Relaxed structures from a DFT study of In on Si's site at the C core of the basal 30° Shockley partial in SiC (P63mc)

They can include metastable forms and reference structures, such as a clean host or a free molecule. Learned potentials proposed many of the starting structures, and made any amorphous part.

The defect in the dipole's cell (C448InSi447, net moment 1 μB), relaxed in r2SCAN:
896
Lattice="19.1785 -20.1684 -0.681 18.2296 20.1684 0.7312 0 0 12.3107" pbc="T T T"
Si 20.818 -2.199 0.128
C 15.397 -0.328 0.075
C 17.27 -17.957 0.196
Si 20.838 -17.334 0.203
C 20.896 -5.353 0.238
Si 19.105 -4.729 0.223
C 19.052 -2.834 0.15
C 24.431 -2.799 0.182
Si 15.491 -2.218 0.179
Si 26.208 -2.136 0.195
C 15.553 -15.435 0.286
C 20.889 -15.443 0.255
Si 19.115 -14.81 0.263
C 19.142 -12.914 0.292
C 24.498 -12.914 0.321
Si 15.586 -12.29 0.323
Si 20.927 -12.289 0.294
C 15.594 -10.406 0.322
C 20.933 -10.397 0.303
Si 17.37 -9.773 0.3
Si 22.714 -9.76 0.326
C 12.033 -7.896 0.348
C 17.362 -7.88 0.28
C 22.706 -7.859 0.318
Si 15.583 -7.262 0.292
Si 20.918 -7.243 0.282
C 15.562 -5.376 0.262
Si 13.782 -4.758 0.298
Si 24.473 -4.694 0.277
C 13.739 -2.862 0.255
Si 10.246 -2.357 0.283
C 13.807 -12.906 0.362
C 10.258 -10.395 0.422
C 26.288 -10.395 0.389
Si 12.037 -9.779 0.37
Si 10.251 -7.292 0.408
Si 26.284 -7.207 0.394
C 10.247 -5.418 0.406
C 26.28 -5.296 0.359
Si 28.071 -9.761 0.456
C 28.067 -7.849 0.48
Si 8.473 -4.79 0.49
Si 29.895 -4.696 0.545
C 8.471 -2.9 0.531
C 31.673 -5.347 0.599
C 29.94 -2.799 0.605
C 3.216 -2.85 0.669
Si 4.996 -2.234 0.654
Si 31.753 -2.19 0.692
In 8.726 0.256 0.692
C 5.078 -0.337 0.761
C 31.88 -0.296 0.839
Si 3.326 0.308 0.786
Si 35.42 0.321 0.842
Si 30.142 0.344 0.911
C 3.429 2.2 0.886
C 30.202 2.242 1.026
Si 7.06 2.827 0.981
Si 33.74 2.845 0.963
C 7.082 4.72 1.014
Si 5.299 5.353 0.976
Si 7.111 7.87 1.049
C 8.891 2.355 1.08
Si 28.48 2.97 1.141
Si 10.701 5.319 1.141
Si 32.018 5.373 1.069
C 10.693 7.23 1.134
C 28.491 4.825 1.161
Si 26.71 5.418 1.238
C 26.709 7.294 1.229
Si 12.475 7.862 1.211
Si 28.488 7.9 1.169
C 12.466 9.761 1.22
Si 24.926 10.393 1.224
C 24.927 12.273 1.218
C 24.998 2.251 1.313
C 12.498 4.692 1.264
C 23.182 4.751 1.32
Si 16.078 5.352 1.328
Si 21.404 5.371 1.34
C 16.053 7.248 1.285
C 21.384 7.262 1.308
Si 17.828 7.876 1.305
Si 23.154 7.893 1.282
C 17.818 9.765 1.293
C 23.149 9.772 1.263
Si 14.25 10.394 1.264
Si 19.596 10.397 1.292
C 14.254 12.294 1.284
C 19.602 12.29 1.299
Si 12.473 12.927 1.251
Si 17.827 12.915 1.309
Si 23.155 12.898 1.268
C 17.851 14.804 1.341
C 23.168 14.777 1.3
Si 16.08 15.439 1.341
Si 21.407 15.425 1.338
Si 25.073 0.352 1.435
C 14.341 2.194 1.419
C 19.707 2.215 1.424
Si 12.525 2.795 1.359
Si 17.919 2.838 1.423
Si 23.224 2.864 1.369
C 17.866 4.726 1.357
C 16.131 17.334 1.403
Si 17.921 17.963 1.421
C 23.342 -0.297 1.523
Si 19.808 0.32 1.529
C 18 19.858 1.501
C 18.06 -0.322 1.567
Si 14.448 0.302 1.585
C 19.931 -17.959 1.727
Si 18.167 -17.329 1.744
C 16.392 -2.846 1.719
C 21.73 -2.822 1.69
Si 18.15 -2.21 1.677
Si 23.501 -2.181 1.686
C 12.645 -0.346 1.667
C 18.216 -15.439 1.797
Si 16.447 -14.806 1.825
Si 21.791 -14.812 1.805
C 21.818 -12.913 1.833
Si 18.253 -12.29 1.835
C 18.261 -10.402 1.838
Si 20.039 -9.767 1.839
C 14.694 -7.882 1.84
C 20.031 -7.871 1.823
Si 18.248 -7.253 1.812
C 18.225 -5.365 1.773
C 23.581 -5.333 1.818
Si 16.441 -4.739 1.782
Si 21.782 -4.717 1.772
C 27.207 -2.719 1.815
Si 12.821 -2.231 1.784
C 16.472 -12.914 1.854
Si 12.925 -12.278 1.911
Si 23.605 -12.287 1.857
C 12.928 -10.401 1.901
C 23.609 -10.391 1.873
Si 14.703 -9.773 1.862
Si 25.394 -9.754 1.919
C 25.387 -7.843 1.923
Si 12.913 -7.269 1.874
Si 23.597 -7.228 1.862
C 12.892 -5.38 1.853
Si 11.111 -4.761 1.927
Si 27.191 -4.652 1.904
C 11.058 -2.826 1.918
Si 9.364 -9.78 1.969
C 9.361 -7.904 1.953
Si 7.587 -7.283 2.016
Si 28.966 -7.219 2.037
C 7.593 -5.407 2.04
C 28.975 -5.314 2.053
Si 5.828 -4.764 2.105
Si 7.629 -2.269 2.149
Si 29.052 -2.158 2.145
Si 32.581 -4.72 2.162
C 5.855 -2.878 2.171
C 32.632 -2.823 2.23
Si 2.344 -2.211 2.221
Si 34.431 -2.2 2.27
C 2.416 -0.315 2.303
Si 0.665 0.318 2.322
Si 5.976 0.286 2.332
Si 27.635 0.549 2.346
C 7.676 -0.424 2.402
C 34.52 -0.305 2.37
Si 32.762 0.33 2.405
Si 4.341 2.826 2.445
C 29.274 -0.293 2.456
C 6.119 2.183 2.469
C 32.845 2.219 2.498
C 4.392 4.72 2.498
Si 31.093 2.86 2.566
C 31.126 4.749 2.614
Si 8.004 5.333 2.58
C 8.008 7.24 2.596
C 27.62 2.368 2.704
Si 9.789 2.802 2.67
C 9.805 4.704 2.67
Si 29.371 5.416 2.692
C 29.378 7.293 2.7
Si 9.795 7.863 2.665
C 9.788 9.766 2.686
Si 25.852 2.916 2.823
C 25.828 4.789 2.795
Si 13.396 5.336 2.805
Si 24.055 5.394 2.842
C 13.376 7.238 2.766
C 18.721 7.254 2.85
C 24.043 7.279 2.818
Si 15.155 7.869 2.813
Si 20.493 7.882 2.845
Si 25.818 7.899 2.774
C 15.145 9.762 2.809
C 20.485 9.767 2.829
C 25.815 9.772 2.754
Si 11.571 10.4 2.75
Si 16.926 10.395 2.83
Si 22.261 10.397 2.808
C 11.57 12.306 2.775
C 16.932 12.292 2.844
C 22.265 12.284 2.81
Si 15.153 12.918 2.833
Si 20.494 12.911 2.839
C 11.607 2.156 2.903
C 22.357 2.229 2.927
Si 15.241 2.827 2.947
Si 20.578 2.847 2.949
C 15.192 4.716 2.868
C 20.528 4.735 2.891
Si 18.746 5.361 2.888
C 15.178 14.81 2.865
C 20.514 14.798 2.872
Si 18.747 15.435 2.89
C 18.792 17.328 2.95
C 26.054 -0.247 2.988
Si 22.446 0.335 3.042
C 17.038 2.207 2.971
C 15.399 -0.333 3.116
C 20.7 -0.312 3.087
Si 17.148 0.311 3.079
C 19.05 -2.834 3.23
Si 15.489 -2.222 3.243
Si 20.815 -2.199 3.207
C 17.27 -17.956 3.273
Si 20.833 -17.33 3.281
C 20.886 -15.44 3.334
Si 19.113 -14.808 3.341
C 15.562 -5.376 3.335
C 20.895 -5.353 3.317
Si 19.104 -4.729 3.301
C 13.738 -2.866 3.31
C 24.448 -2.786 3.259
Si 26.236 -2.117 3.279
Si 11.776 0.268 3.28
C 15.554 -15.435 3.363
C 13.807 -12.905 3.439
C 19.141 -12.913 3.37
C 24.499 -12.918 3.399
Si 15.586 -12.289 3.399
Si 20.925 -12.288 3.372
C 15.593 -10.405 3.396
C 20.932 -10.397 3.382
Si 12.037 -9.778 3.446
Si 17.37 -9.773 3.377
Si 22.714 -9.761 3.405
C 12.034 -7.897 3.424
C 17.362 -7.88 3.356
C 22.705 -7.86 3.397
Si 15.583 -7.262 3.369
Si 20.918 -7.244 3.361
C 26.282 -5.296 3.435
Si 13.782 -4.758 3.369
Si 24.479 -4.688 3.354
C 10.257 -10.394 3.499
C 26.288 -10.395 3.469
Si 28.071 -9.76 3.535
Si 10.253 -7.293 3.475
Si 26.285 -7.207 3.471
C 10.248 -5.422 3.477
C 28.067 -7.849 3.558
Si 8.475 -4.802 3.58
Si 29.893 -4.697 3.628
Si 10.218 -2.315 3.579
C 31.672 -5.347 3.678
C 8.473 -2.936 3.651
C 3.21 -2.849 3.745
C 29.936 -2.801 3.695
Si 4.985 -2.223 3.729
Si 31.748 -2.186 3.777
C 5.037 -0.326 3.832
C 31.86 -0.292 3.935
Si 3.304 0.314 3.858
Si 8.562 0.264 3.897
Si 35.421 0.321 3.92
Si 30.102 0.352 4.006
C 3.421 2.206 3.962
Si 7.034 2.81 4.045
Si 33.74 2.846 4.041
C 8.812 2.15 4.115
C 30.205 2.24 4.11
C 7.082 4.705 4.09
Si 5.299 5.349 4.054
Si 32.019 5.373 4.146
Si 7.111 7.87 4.128
C 10.203 -0.504 4.15
Si 28.475 2.926 4.228
C 28.487 4.801 4.243
Si 10.707 5.329 4.222
C 10.696 7.235 4.217
Si 28.488 7.903 4.247
C 12.507 4.7 4.338
Si 26.713 5.412 4.316
C 26.71 7.291 4.306
Si 12.477 7.864 4.291
C 12.468 9.763 4.298
C 23.149 9.772 4.341
Si 14.251 10.395 4.342
Si 24.926 10.394 4.3
C 24.927 12.275 4.294
Si 12.473 12.927 4.329
Si 23.156 12.902 4.344
C 24.998 2.261 4.387
Si 12.541 2.806 4.428
Si 23.225 2.865 4.444
C 17.865 4.725 4.435
C 23.182 4.752 4.396
Si 16.077 5.35 4.406
Si 21.405 5.372 4.417
C 16.052 7.247 4.363
C 21.384 7.263 4.385
Si 17.828 7.876 4.382
Si 23.154 7.893 4.359
C 17.818 9.765 4.371
Si 19.596 10.397 4.37
C 14.254 12.295 4.362
C 19.602 12.29 4.378
Si 17.827 12.915 4.388
C 17.851 14.804 4.42
C 23.169 14.783 4.375
Si 16.08 15.439 4.419
Si 21.405 15.427 4.415
Si 25.113 0.369 4.495
C 14.36 2.195 4.492
C 19.705 2.215 4.503
Si 17.917 2.835 4.501
C 16.131 17.334 4.481
Si 17.92 17.963 4.499
C 18.042 -0.321 4.644
C 23.363 -0.289 4.583
Si 14.534 0.3 4.648
Si 19.798 0.32 4.607
C 18 19.859 4.581
C 12.843 -0.364 4.726
C 19.931 -17.959 4.807
Si 18.166 -17.329 4.822
Si 21.784 -4.716 4.848
C 16.383 -2.843 4.795
C 21.734 -2.82 4.764
Si 18.143 -2.209 4.753
Si 23.506 -2.173 4.758
C 18.216 -15.439 4.875
Si 16.446 -14.806 4.903
Si 21.79 -14.81 4.883
C 16.471 -12.913 4.931
C 21.818 -12.912 4.91
Si 18.252 -12.29 4.913
Si 23.606 -12.291 4.936
C 18.26 -10.402 4.916
Si 14.708 -9.779 4.94
Si 20.039 -9.768 4.917
C 14.706 -7.896 4.917
C 20.029 -7.871 4.901
Si 18.246 -7.253 4.89
Si 23.598 -7.228 4.938
C 12.928 -5.422 4.93
C 18.222 -5.364 4.851
C 23.582 -5.333 4.892
Si 16.437 -4.739 4.86
C 27.198 -2.729 4.896
Si 12.871 -2.261 4.859
Si 12.925 -12.277 4.987
C 12.93 -10.4 4.978
C 23.61 -10.393 4.951
Si 9.365 -9.777 5.046
Si 25.394 -9.755 4.997
C 9.364 -7.898 5.03
C 25.388 -7.843 5
Si 12.93 -7.29 4.951
Si 11.154 -4.842 5.001
Si 27.188 -4.655 4.983
C 11.166 -3.011 4.993
Si 7.586 -7.286 5.095
Si 28.965 -7.22 5.115
C 7.586 -5.415 5.119
C 28.973 -5.318 5.132
Si 5.826 -4.761 5.181
Si 32.583 -4.721 5.239
C 5.839 -2.873 5.246
Si 7.598 -2.252 5.202
Si 29.022 -2.146 5.224
C 32.636 -2.826 5.306
Si 2.347 -2.21 5.301
Si 34.432 -2.2 5.346
C 7.604 -0.359 5.346
C 2.42 -0.314 5.389
C 34.526 -0.306 5.445
Si 0.665 0.318 5.405
Si 5.917 0.302 5.392
C 29.162 -0.262 5.517
Si 32.773 0.331 5.474
C 6.098 2.19 5.545
Si 4.331 2.833 5.524
C 32.849 2.221 5.575
Si 31.097 2.863 5.641
C 4.388 4.723 5.576
Si 9.8 2.747 5.706
C 9.801 4.662 5.719
C 31.128 4.75 5.69
Si 8.005 5.316 5.651
C 8.01 7.229 5.672
Si 9.795 7.861 5.743
C 27.591 2.372 5.777
Si 29.372 5.418 5.761
C 13.377 7.235 5.845
C 29.378 7.294 5.774
C 9.787 9.765 5.765
C 25.816 9.774 5.831
Si 11.57 10.399 5.828
C 10.246 -0.518 5.897
Si 25.837 2.927 5.897
C 15.193 4.715 5.949
C 25.822 4.796 5.875
Si 13.398 5.333 5.885
Si 24.051 5.398 5.92
C 18.722 7.254 5.927
C 24.042 7.281 5.896
Si 15.156 7.869 5.891
Si 20.494 7.882 5.922
Si 25.818 7.9 5.85
C 15.144 9.762 5.887
C 20.485 9.768 5.906
Si 16.926 10.395 5.908
Si 22.261 10.398 5.885
C 11.569 12.305 5.853
C 16.931 12.291 5.921
C 22.266 12.286 5.887
Si 15.153 12.917 5.911
Si 20.494 12.912 5.917
C 15.178 14.808 5.943
C 20.515 14.799 5.95
C 25.947 -0.284 6.044
C 11.642 2.157 5.956
C 22.361 2.229 6.004
Si 15.24 2.825 6.027
Si 20.58 2.846 6.025
C 20.529 4.734 5.968
Si 18.747 5.36 5.965
Si 18.747 15.435 5.968
C 18.793 17.33 6.029
Si 22.458 0.335 6.109
Si 27.589 0.553 6.141
C 17.039 2.206 6.053
C 15.399 -0.331 6.224
C 20.708 -0.312 6.159
Si 11.872 0.265 6.183
Si 17.149 0.312 6.175
C 19.052 -2.834 6.304
C 24.431 -2.799 6.338
Si 15.494 -2.22 6.332
Si 20.818 -2.199 6.282
C 17.269 -17.957 6.353
Si 20.835 -17.332 6.36
C 15.553 -15.435 6.442
C 20.888 -15.442 6.411
Si 19.114 -14.809 6.419
C 19.142 -12.913 6.447
C 17.363 -7.881 6.435
Si 15.584 -7.264 6.447
Si 20.918 -7.244 6.438
C 15.564 -5.378 6.416
C 20.897 -5.353 6.393
Si 19.106 -4.729 6.377
Si 24.473 -4.694 6.432
C 13.746 -2.867 6.407
Si 26.208 -2.136 6.351
C 13.807 -12.906 6.517
C 24.503 -12.925 6.476
Si 15.586 -12.29 6.479
Si 20.926 -12.289 6.45
C 15.594 -10.406 6.476
C 20.933 -10.398 6.459
C 26.288 -10.399 6.545
Si 12.038 -9.78 6.525
Si 17.37 -9.773 6.455
Si 22.714 -9.761 6.482
C 12.034 -7.898 6.502
C 22.706 -7.86 6.474
C 26.28 -5.296 6.515
Si 13.784 -4.761 6.451
Si 10.25 -2.327 6.47
C 10.258 -10.396 6.576
Si 28.07 -9.761 6.612
C 28.066 -7.849 6.636
Si 10.253 -7.295 6.561
Si 26.284 -7.207 6.55
C 10.25 -5.425 6.559
Si 8.479 -4.796 6.641
Si 29.895 -4.696 6.701
C 8.489 -2.919 6.683
C 31.673 -5.348 6.755
C 3.216 -2.848 6.825
C 29.94 -2.799 6.76
Si 4.994 -2.225 6.811
Si 31.753 -2.19 6.848
Si 8.669 0.246 6.761
C 5.064 -0.331 6.923
Si 3.318 0.311 6.946
C 31.88 -0.296 6.995
Si 35.417 0.321 6.999
C 3.425 2.202 7.043
Si 30.142 0.344 7.067
Si 7.054 2.786 7.112
Si 33.739 2.845 7.119
Si 5.306 5.338 7.13
C 8.854 2.115 7.166
C 30.203 2.242 7.181
C 7.093 4.686 7.165
Si 32.018 5.373 7.224
Si 7.113 7.864 7.205
Si 28.48 2.97 7.296
C 28.491 4.825 7.316
Si 10.7 5.301 7.29
C 10.692 7.218 7.289
Si 28.488 7.9 7.324
C 12.502 4.688 7.417
Si 26.71 5.417 7.393
C 16.054 7.248 7.441
C 26.709 7.294 7.384
Si 12.474 7.858 7.367
Si 23.153 7.892 7.437
C 12.465 9.759 7.376
C 17.818 9.765 7.448
C 23.148 9.771 7.418
Si 14.249 10.393 7.42
Si 19.596 10.397 7.447
Si 24.925 10.392 7.378
C 14.253 12.293 7.44
C 24.926 12.271 7.371
Si 12.472 12.927 7.407
Si 23.156 12.903 7.422
C 24.998 2.251 7.468
Si 12.531 2.79 7.506
Si 23.224 2.863 7.524
C 17.868 4.726 7.512
C 23.182 4.751 7.475
Si 16.08 5.352 7.483
Si 21.404 5.371 7.496
C 21.384 7.262 7.463
Si 17.829 7.876 7.46
C 19.602 12.29 7.455
Si 17.827 12.914 7.465
C 17.85 14.804 7.497
C 23.171 14.786 7.454
Si 16.08 15.439 7.497
Si 21.407 15.428 7.493
Si 25.073 0.352 7.59
C 14.347 2.19 7.573
C 19.709 2.215 7.579
Si 17.921 2.837 7.578
C 16.129 17.334 7.559
Si 17.918 17.963 7.578
C 18.063 -0.322 7.719
C 23.342 -0.297 7.678
Si 14.464 0.298 7.736
Si 19.81 0.32 7.683
C 17.996 19.859 7.661
C 21.729 -2.822 7.845
Si 18.152 -2.211 7.831
Si 23.5 -2.181 7.841
C 12.683 -0.358 7.815
C 19.932 -17.96 7.885
Si 18.168 -17.329 7.9
C 18.227 -5.366 7.928
Si 16.443 -4.741 7.937
Si 21.782 -4.717 7.927
C 16.396 -2.848 7.872
Si 12.836 -2.243 7.936
C 18.217 -15.44 7.952
Si 16.447 -14.806 7.98
Si 21.796 -14.816 7.96
C 16.472 -12.914 8.009
C 21.821 -12.917 7.988
Si 18.253 -12.291 7.991
Si 23.608 -12.294 8.012
C 18.261 -10.403 7.994
C 23.61 -10.395 8.028
Si 14.704 -9.776 8.018
Si 20.039 -9.768 7.994
C 14.697 -7.885 7.995
C 20.031 -7.872 7.978
Si 12.916 -7.275 8.029
Si 18.249 -7.254 7.967
Si 23.597 -7.228 8.017
C 12.9 -5.389 8.007
C 23.581 -5.333 7.973
C 27.207 -2.719 7.971
Si 12.925 -12.279 8.066
C 12.929 -10.402 8.056
Si 9.364 -9.783 8.123
Si 25.393 -9.756 8.074
C 9.361 -7.909 8.106
C 25.387 -7.844 8.078
Si 11.12 -4.777 8.076
Si 27.191 -4.652 8.06
C 11.081 -2.858 8.067
Si 7.587 -7.289 8.168
Si 28.965 -7.219 8.192
C 7.595 -5.417 8.188
C 28.975 -5.314 8.209
Si 5.837 -4.759 8.257
Si 32.581 -4.72 8.318
C 5.875 -2.864 8.319
Si 7.666 -2.271 8.261
Si 29.051 -2.158 8.3
C 7.832 -0.378 8.338
C 32.631 -2.824 8.386
Si 2.344 -2.211 8.376
Si 34.43 -2.2 8.426
Si 6.03 0.28 8.444
C 2.414 -0.316 8.461
C 34.518 -0.306 8.526
Si 0.663 0.318 8.48
Si 27.635 0.549 8.502
C 29.274 -0.293 8.611
Si 32.761 0.33 8.561
C 6.132 2.169 8.62
Si 4.349 2.816 8.599
C 32.845 2.219 8.653
Si 31.093 2.86 8.722
C 4.399 4.711 8.653
Si 8.005 5.31 8.729
C 8.01 7.224 8.749
Si 9.789 2.726 8.795
C 9.797 4.648 8.796
C 31.126 4.749 8.769
Si 29.371 5.416 8.848
Si 9.794 7.858 8.815
C 9.787 9.763 8.84
C 27.62 2.368 8.859
C 13.378 7.235 8.92
C 29.377 7.292 8.855
Si 25.818 7.898 8.929
C 25.815 9.771 8.909
Si 11.57 10.398 8.905
C 11.569 12.305 8.931
C 11.62 2.134 9.046
Si 25.852 2.916 8.978
C 15.195 4.716 9.022
C 20.528 4.735 9.047
C 25.828 4.789 8.951
Si 13.399 5.333 8.957
Si 18.746 5.36 9.044
Si 24.054 5.394 8.998
C 18.721 7.254 9.005
C 24.043 7.278 8.974
Si 15.156 7.869 8.968
Si 20.494 7.882 9
C 15.145 9.761 8.964
C 20.485 9.767 8.984
Si 16.926 10.395 8.985
Si 22.261 10.397 8.962
C 16.931 12.291 8.999
C 22.265 12.284 8.963
Si 15.152 12.917 8.988
Si 20.494 12.911 8.994
C 15.177 14.809 9.02
C 20.514 14.798 9.026
Si 18.747 15.434 9.045
C 26.054 -0.247 9.143
C 17.042 2.206 9.126
C 22.357 2.229 9.082
Si 15.245 2.827 9.1
Si 20.578 2.847 9.104
C 18.792 17.328 9.105
C 20.7 -0.312 9.243
Si 17.159 0.311 9.233
Si 22.446 0.335 9.198
C 15.417 -0.335 9.268
C 17.27 -17.957 9.429
Si 20.841 -17.334 9.437
C 19.05 -2.834 9.386
C 24.448 -2.786 9.414
Si 15.498 -2.224 9.397
Si 20.815 -2.199 9.363
Si 26.236 -2.117 9.434
Si 11.823 0.249 9.398
C 15.554 -15.435 9.519
C 20.891 -15.444 9.488
Si 19.116 -14.81 9.496
C 19.143 -12.915 9.525
Si 20.927 -12.291 9.527
C 20.933 -10.399 9.537
Si 17.37 -9.774 9.532
C 17.364 -7.881 9.512
Si 15.585 -7.265 9.524
Si 20.918 -7.244 9.516
C 15.566 -5.379 9.491
C 20.896 -5.353 9.473
Si 13.787 -4.765 9.524
Si 19.105 -4.729 9.457
Si 24.479 -4.688 9.509
C 13.75 -2.873 9.464
C 13.808 -12.906 9.594
C 24.502 -12.924 9.554
Si 15.586 -12.291 9.555
C 15.594 -10.407 9.552
C 26.288 -10.398 9.622
Si 12.039 -9.782 9.601
Si 22.714 -9.762 9.559
C 12.036 -7.902 9.58
C 22.705 -7.861 9.551
Si 10.255 -7.303 9.629
Si 26.285 -7.208 9.626
C 10.252 -5.437 9.627
C 26.282 -5.296 9.59
C 10.257 -10.395 9.655
Si 28.071 -9.762 9.688
C 28.067 -7.85 9.713
Si 8.479 -4.817 9.723
Si 10.24 -2.358 9.692
C 31.672 -5.348 9.833
Si 29.893 -4.697 9.783
C 8.486 -2.955 9.774
C 3.215 -2.85 9.895
C 29.935 -2.801 9.85
Si 4.995 -2.232 9.877
Si 31.748 -2.186 9.932
C 5.076 -0.336 9.956
Si 8.619 0.232 9.96
Si 3.325 0.31 10.002
C 31.859 -0.293 10.091
Si 35.421 0.321 10.076
C 3.435 2.199 10.119
C 10.266 -0.547 10.221
Si 30.102 0.352 10.162
Si 7.052 2.792 10.2
Si 33.74 2.845 10.196
C 7.091 4.691 10.246
Si 5.306 5.34 10.209
C 8.831 2.12 10.27
C 30.205 2.24 10.265
Si 32.019 5.373 10.301
Si 7.112 7.866 10.281
Si 28.475 2.926 10.383
C 28.487 4.801 10.398
Si 10.707 5.317 10.357
C 10.695 7.227 10.36
Si 12.476 7.861 10.442
Si 28.488 7.902 10.402
C 24.928 12.274 10.449
C 24.998 2.261 10.543
C 12.507 4.693 10.487
Si 26.712 5.412 10.472
C 16.052 7.247 10.519
C 21.384 7.263 10.541
C 26.71 7.291 10.461
Si 17.828 7.876 10.538
Si 23.154 7.893 10.514
C 12.467 9.76 10.453
C 17.818 9.765 10.526
C 23.149 9.772 10.495
Si 14.25 10.394 10.497
Si 19.596 10.397 10.525
Si 24.926 10.393 10.456
C 14.253 12.294 10.518
C 19.602 12.29 10.532
Si 12.472 12.926 10.484
Si 17.827 12.914 10.543
Si 23.156 12.9 10.496
C 23.17 14.781 10.524
C 14.365 2.195 10.644
Si 12.543 2.8 10.574
Si 23.224 2.864 10.599
C 17.865 4.725 10.591
C 23.182 4.752 10.552
Si 16.077 5.35 10.561
Si 21.405 5.371 10.573
C 17.851 14.804 10.575
Si 16.08 15.439 10.574
Si 21.407 15.426 10.567
C 16.131 17.334 10.636
C 23.363 -0.289 10.739
Si 25.113 0.369 10.65
C 19.705 2.215 10.659
Si 17.917 2.836 10.657
Si 17.921 17.963 10.655
C 18.001 19.858 10.737
C 18.044 -0.32 10.803
Si 14.559 0.303 10.797
Si 19.799 0.32 10.764
C 21.734 -2.82 10.92
Si 18.144 -2.209 10.911
Si 23.505 -2.173 10.914
C 12.877 -0.365 10.86
C 19.935 -17.961 10.961
Si 18.169 -17.331 10.977
C 18.217 -15.441 11.03
Si 21.794 -14.814 11.038
Si 18.247 -7.253 11.045
C 18.222 -5.364 11.007
C 23.582 -5.333 11.047
Si 16.437 -4.739 11.016
Si 21.784 -4.716 11.003
C 16.384 -2.843 10.953
Si 12.881 -2.266 11.008
Si 16.448 -14.807 11.058
C 16.472 -12.913 11.087
C 21.819 -12.915 11.065
Si 12.925 -12.278 11.143
Si 18.253 -12.291 11.068
Si 23.606 -12.29 11.089
C 12.93 -10.401 11.135
C 18.26 -10.403 11.072
C 23.61 -10.392 11.105
Si 14.709 -9.781 11.096
Si 20.039 -9.768 11.072
C 14.708 -7.898 11.073
C 20.03 -7.872 11.056
Si 12.934 -7.296 11.107
Si 23.597 -7.228 11.093
C 12.934 -5.429 11.086
Si 27.188 -4.655 11.138
C 11.179 -3.039 11.126
C 27.197 -2.729 11.052
Si 9.366 -9.778 11.203
Si 25.394 -9.755 11.151
C 9.365 -7.899 11.187
C 25.388 -7.843 11.155
Si 11.158 -4.864 11.151
Si 7.587 -7.287 11.251
Si 28.965 -7.221 11.27
C 7.588 -5.415 11.273
C 28.973 -5.318 11.287
Si 5.819 -4.776 11.336
Si 7.59 -2.308 11.312
C 7.574 -0.468 11.291
Si 32.583 -4.721 11.394
C 5.829 -2.9 11.396
Si 29.022 -2.146 11.379
C 32.636 -2.827 11.461
Si 2.352 -2.212 11.453
Si 34.433 -2.201 11.502
C 2.436 -0.316 11.535
Si 5.943 0.287 11.538
C 34.526 -0.306 11.6
Si 0.674 0.316 11.556
Si 32.773 0.331 11.629
C 29.162 -0.262 11.672
C 6.13 2.177 11.71
C 32.849 2.221 11.73
Si 4.349 2.824 11.683
C 4.395 4.717 11.732
C 10.384 -0.613 11.819
Si 31.097 2.862 11.796
C 31.128 4.75 11.846
Si 8.006 5.324 11.806
C 8.009 7.234 11.826
C 27.591 2.372 11.932
Si 9.812 2.788 11.874
C 9.811 4.693 11.862
Si 29.372 5.418 11.917
C 29.378 7.294 11.93
Si 9.795 7.859 11.893
C 9.788 9.764 11.918
C 25.822 4.796 12.03
Si 13.394 5.331 12.039
C 13.374 7.234 11.999
Si 15.154 7.868 12.046
Si 25.818 7.9 12.006
C 15.144 9.761 12.042
C 25.816 9.774 11.987
Si 11.571 10.399 11.982
Si 22.261 10.398 12.04
C 11.57 12.305 12.008
C 22.267 12.285 12.041
C 11.645 2.163 12.109
Si 25.837 2.927 12.053
C 15.19 4.716 12.104
C 20.529 4.735 12.124
Si 18.747 5.36 12.121
Si 24.051 5.398 12.075
C 18.721 7.254 12.083
C 24.042 7.281 12.051
Si 20.494 7.882 12.078
C 20.485 9.768 12.062
Si 16.926 10.394 12.063
C 16.931 12.291 12.077
Si 15.153 12.917 12.066
Si 20.495 12.912 12.071
C 15.179 14.808 12.098
C 20.516 14.798 12.103
Si 18.749 15.435 12.123
C 25.947 -0.285 12.2
C 17.037 2.207 12.209
C 22.36 2.229 12.16
Si 15.238 2.827 12.183
Si 20.579 2.846 12.182
C 18.796 17.33 12.182
C 20.708 -0.311 12.316
Si 11.904 0.279 12.309
Si 17.148 0.312 12.335
Si 22.458 0.335 12.265
Si 27.589 0.553 12.296
